Relaxed crystal structures

MgZrO3 (R3c), relaxed in PBE0:
{"group": "R3c", "cell": {"a": 5.28, "c": 14.226}, "sites": [["Mg", "6a", 0, 0, 0], ["Zr", "6a", 0, 0, 0.2117], ["O", "18b", 0.0338, 0.363, 0.2733]]}

MgCdO2 (Pna21), relaxed in r2SCAN:
{"group": "Pna2_1", "cell": {"a": 5.915, "b": 6.903, "c": 5.425}, "sites": [["Mg", "4a", 0.0783, 0.1261, 0], ["Cd", "4a", 0.4131, 0.1231, 0.4947], ["O", "4a", 0.3998, 0.144, 0.9048], ["O", "4a", 0.063, 0.1064, 0.3614]]}
